Relaxed point defects in HfTa2O7 (C2/c)

Each is one defect in a periodic cell, named by the atoms that it adds and removes. Nearby atoms may have rearranged, and its site needn't be the most stable one. Unless it was free, the lattice is the bulk crystal's, which may come from another functional.

One interstitial He atom (HeHf8O56Ta16), relaxed in r2SCAN with the lattice free:
81
Lattice="8.7029 2.4435 5.5912 9.0526 2.4484 -5.6734 -17.941 4.9282 5.71" pbc="T T T"
O 9.022 2.996 -4.264
O 6.399 2.726 -2.866
Hf 4.535 3.693 -2.86
O 2.651 4.632 -2.84
O 0.058 4.39 -1.399
O 3.732 2.863 -1.143
Ta 1.805 3.676 -1.053
O 7.518 4.695 -0.483
O -1.352 2.257 -0.443
Hf 13.33 3.678 -0.071
O 15.212 4.621 -0.08
Hf 4.458 1.248 -0.034
O 6.337 2.184 -0.041
O -2.554 4.651 0.001
O 2.563 5.189 -0.01
O 1.435 2.604 0.379
O 10.246 5.13 0.405
Ta -1.777 1.239 1.019
Ta 7.106 3.69 0.991
Ta -1.801 6.189 0.999
O -3.711 2.056 1.092
O 5.18 4.517 1.076
O -3.711 6.989 1.112
O 8.844 2.971 1.357
O -0.038 5.585 1.353
O 12.504 4.5 1.643
O 3.642 2.055 1.693
Ta 10.589 3.671 1.735
O -5.25 4.514 1.728
O 3.63 6.979 1.689
Ta 1.734 1.204 1.783
Ta -7.178 3.7 1.819
Ta 1.723 6.18 1.786
He 0.341 3.622 1.931
O 7.443 5.139 2.325
O -1.463 7.633 2.344
O -1.529 2.645 2.399
O -10.317 5.166 2.382
O 6.241 2.748 2.785
Hf 4.357 3.692 2.787
O 2.472 4.638 2.791
O -2.628 5.205 2.811
Hf -4.505 6.138 2.831
O -6.39 7.068 2.82
O 10.164 4.681 3.199
O 1.341 2.175 3.29
O -7.6 4.687 3.305
O 1.28 7.148 3.275
Ta 7.017 6.142 3.798
Ta -1.868 8.609 3.835
O -3.808 2.87 3.935
Ta -1.884 3.692 3.86
O 5.098 5.319 3.884
Ta -10.738 6.167 3.862
O -3.791 7.779 3.927
O -12.67 5.34 3.964
O -0.119 4.365 4.192
O -8.998 6.867 4.241
O 3.555 2.873 4.512
O -5.337 5.323 4.543
O 3.54 7.765 4.499
Ta 1.623 3.665 4.6
Ta -7.259 6.148 4.626
Ta 1.614 8.591 4.602
O -10.426 4.72 5.184
O -1.532 7.147 5.161
Hf -4.616 3.687 5.646
O -2.734 4.643 5.63
O 2.386 5.19 5.611
Hf 4.269 6.137 5.599
O -6.486 7.668 5.638
O -15.342 5.189 5.7
O -7.658 5.184 6.123
O 1.191 7.596 6.083
Ta -1.953 6.162 6.648
O -3.875 6.978 6.742
O -0.217 5.438 7.026
O -2.809 5.206 8.449
Hf -4.687 6.161 8.47
O -6.576 7.094 8.47
O -9.176 6.862 9.897
